Relaxed structures from a DFT study of the aqueous equilibrium [Cu(H2O)6]²⁺ + C4H5NO4²⁻ ⇌ [Cu(C4H5NO4)(H2O)3] + 3 H2O; ligand, in any protonation state: iminodiacetate

They can include metastable forms and fragments. Learned potentials proposed many of the starting structures.

A dissolved species (4 C, 1 Cu, 9 H, 1 N and 6 O atoms, doublet), relaxed in B3LYP-D4 in a continuum of water:
21
pbc="F F F"
Cu -0.586 0.225 -0.639
N 0.705 -0.265 0.813
C 0.943 0.939 1.627
C 0.682 2.21 0.81
O 1.114 3.296 1.216
O -0.027 2.072 -0.259
C 0.19 -1.471 1.484
C -0.719 -2.271 0.545
O -1.19 -1.64 -0.478
O -0.993 -3.447 0.815
H 1.559 -0.502 0.301
H 0.232 0.95 2.467
H 1.961 0.96 2.043
H 1.001 -2.11 1.861
H -0.431 -1.167 2.341
O -2.182 0.785 -1.774
O 0.824 -0.115 -2.435
H -2.495 0.097 -2.385
H -2.026 1.572 -2.323
H 0.496 -0.793 -3.046
H 0.943 0.675 -2.985

A dissolved species (4 C, 1 Cu, 11 H, 1 N and 7 O atoms, doublet), relaxed in B3LYP-D4 in a continuum of water:
24
pbc="F F F"
Cu 0.633 -0.432 0.233
N -1.22 0.142 -0.256
C -1.206 0.509 -1.68
C -0.11 -0.263 -2.426
O 0.818 -0.792 -1.707
O -0.141 -0.315 -3.664
C -1.644 1.147 0.73
C -0.93 0.923 2.07
O 0.132 0.196 2.045
O -1.373 1.467 3.092
H -1.774 -0.709 -0.131
H -0.965 1.579 -1.773
H -2.18 0.339 -2.161
H -1.352 2.146 0.374
H -2.734 1.146 0.88
O 1.5 1.879 -0.229
O 2.543 -0.965 0.731
O -0.113 -2.709 0.676
H 2.222 1.805 -0.872
H 2.624 -1.298 1.64
H 0.088 -3 1.579
H 2.91 -1.666 0.166
H 1.927 2.221 0.571
H 0.344 -3.35 0.109

A dissolved species (4 C, 1 Cu, 7 H, 1 N and 5 O atoms, doublet), relaxed in B3LYP-D4 in a continuum of water:
18
pbc="F F F"
Cu 0.653 0.73 -0.648
N -0.07 -0.809 0.388
C -1.266 -1.292 -0.325
C -1.171 -0.957 -1.817
O -0.32 -0.037 -2.147
O -1.91 -1.526 -2.625
C -0.202 -0.369 1.787
C 0.802 0.748 2.093
O 1.303 1.366 1.071
O 1.063 1.038 3.264
H 0.669 -1.516 0.324
H -2.153 -0.769 0.066
H -1.417 -2.372 -0.186
H -1.208 0.055 1.937
H -0.073 -1.201 2.494
O 1.436 2.241 -1.698
H 1.609 2.054 -2.637
H 2.256 2.619 -1.34

A dissolved species (4 C, 1 Cu, 13 H, 1 N and 8 O atoms, doublet), relaxed in B3LYP-D4 in a continuum of water:
27
pbc="F F F"
Cu 0.314 -0.356 -0.877
N 0.027 1.004 0.626
C 0.203 0.711 2.065
C -0.701 -0.411 2.61
O -0.6 -1.561 2.064
O -1.449 -0.149 3.572
C -1.246 1.674 0.301
C -1.421 1.773 -1.213
O -0.706 0.966 -1.919
O -2.232 2.578 -1.691
H 0.786 1.646 0.378
H 0.025 1.627 2.647
H 1.248 0.402 2.213
H -1.307 2.673 0.759
H -2.082 1.072 0.69
O 1.207 -1.779 0.241
O 2.469 0.628 -1.288
O -1.819 -1.568 -0.434
O 0.521 -1.544 -2.548
H 2.422 1.26 -2.023
H 1.293 -2.133 -2.501
H -1.776 -2.443 -0.848
H 2.079 -1.498 0.561
H 3.127 -0.025 -1.574
H 0.594 -1.785 1.052
H -1.604 -1.726 0.509
H 0.631 -1.038 -3.37

A dissolved species with 12 outer waters (4 C, 1 Cu, 35 H, 1 N and 19 O atoms, doublet), relaxed in B3LYP-D4 in a continuum of water:
60
pbc="F F F"
Cu -0.004 -0.158 -0.009
N -1.791 0.494 -0.638
C -1.699 0.809 -2.069
C -0.634 -0.069 -2.725
O 0.26 -0.56 -1.954
O -0.649 -0.262 -3.958
C -2.224 1.553 0.279
C -1.664 1.297 1.677
O -0.706 0.454 1.774
O -2.126 1.93 2.647
H -2.41 -0.323 -0.509
H -1.377 1.854 -2.198
H -2.663 0.684 -2.584
H -1.821 2.521 -0.055
H -3.32 1.642 0.326
O 0.983 2.007 -0.308
O 1.803 -0.871 0.62
O -0.75 -2.517 0.305
H 1.874 1.847 -0.691
H 1.662 -1.651 1.217
H -0.257 -2.758 1.115
H 2.319 -1.178 -0.166
H 1.155 2.396 0.58
H -0.322 -3.016 -0.433
O 0.835 -0.32 3.919
H 0.217 0 3.22
H 1.706 0.018 3.623
O 0.611 -2.732 -4.242
H 0.186 -1.842 -4.234
H 0.152 -3.227 -4.937
O 1.675 3.02 2.213
H 1.032 2.938 2.954
H 2.293 2.27 2.36
O -3.37 -1.89 0.066
H -2.463 -2.265 0.187
H -3.768 -2.412 -0.646
O 3.102 0.662 2.516
H 4.049 0.475 2.602
H 2.784 0.135 1.748
O 1.021 -2.663 2.486
H 1.555 -3.364 2.886
H 0.957 -1.938 3.158
O 3.476 1.433 -1.446
H 3.392 0.47 -1.625
H 4.165 1.501 -0.768
O -2.559 0.885 -5.597
H -1.894 0.462 -5.004
H -2.877 0.164 -6.16
O -4.082 3.856 2.299
H -3.384 3.172 2.426
H -4.092 4.353 3.131
O -0.082 2.562 4.393
H 0.296 1.694 4.62
H -0.874 2.329 3.853
O 0.43 -3.916 -1.749
H 0.482 -3.476 -2.633
H 1.352 -4.094 -1.509
O 2.851 -1.248 -1.847
H 1.932 -1.15 -2.187
H 3.254 -1.989 -2.321

A dissolved species with 12 outer waters (4 C, 1 Cu, 33 H, 1 N and 18 O atoms, doublet), relaxed in B3LYP-D4 in a continuum of water:
57
pbc="F F F"
Cu -0.885 -0.369 0.298
N 0.31 -0.57 1.89
C 0.331 0.695 2.636
C -0.014 1.863 1.717
O 0.27 3.025 2.062
O -0.624 1.576 0.627
C -0.066 -1.79 2.618
C -0.739 -2.786 1.676
O -1.25 -2.296 0.6
O -0.799 -3.986 1.987
H 1.238 -0.711 1.447
H -0.441 0.676 3.421
H 1.302 0.871 3.122
H 0.799 -2.26 3.109
H -0.806 -1.542 3.395
O -2.317 -0.13 -1.109
O 0.643 -0.667 -1.448
H -2.104 -0.742 -1.861
H -2.24 0.784 -1.474
H 0.131 -1.254 -2.043
H 0.719 0.184 -1.947
O -1.656 2.501 -1.726
H -0.858 2.277 -2.261
H -1.317 2.424 -0.807
O 2.767 -0.813 0.373
H 2.151 -0.827 -0.389
H 3.065 0.127 0.447
O 0.715 4.894 0.064
H 0.442 4.263 0.769
H -0.094 5.064 -0.473
O -1.551 5.255 -1.529
H -1.333 5.659 -2.383
H -1.667 4.293 -1.721
O 3.612 1.798 0.602
H 3.399 2.264 1.442
H 3.195 2.348 -0.1
O 2.375 3.351 -1.359
H 1.772 3.974 -0.86
H 2.992 3.916 -1.848
O -2.816 -7.989 1.172
H -2.257 -7.273 0.79
H -3.548 -8.091 0.546
O -1.393 -1.985 -2.88
H -1.606 -2.035 -3.823
H -1.765 -2.803 -2.46
O -2.467 -3.87 -1.279
H -2.129 -3.297 -0.55
H -2.07 -4.737 -1.055
O 0.764 1.724 -2.789
H 1.401 2.339 -2.338
H 1.023 1.704 -3.722
O 2.896 3.173 2.946
H 1.933 3.21 2.744
H 3.196 4.093 2.904
O -1.222 -5.968 0.14
H -1.064 -5.254 0.809
H -0.341 -6.278 -0.117
